Relaxed crystal structures

YWC2 (P63/mmc), relaxed in r2SCAN:
{"group": "P6_3/mmc", "cell": {"a": 3.239, "c": 10.978}, "sites": [["C", "4f", "1/3", "2/3", 0.6454], ["W", "2c", "1/3", "2/3", 0.25], ["Y", "2a", 0, 0, 0]]}

ZrTaC2 (P63/mmc), relaxed in r2SCAN:
{"group": "P6_3/mmc", "cell": {"a": 3.212, "c": 10.726}, "sites": [["C", "4f", "1/3", "2/3", 0.629], ["Ta", "2c", "1/3", "2/3", 0.25], ["Zr", "2a", 0, 0, 0]]}

ScTaC2 (P63/mmc), relaxed in r2SCAN:
{"group": "P6_3/mmc", "cell": {"a": 3.213, "c": 10.451}, "sites": [["C", "4f", "1/3", "2/3", 0.6317], ["Ta", "2c", "1/3", "2/3", 0.25], ["Sc", "2a", 0, 0, 0]]}
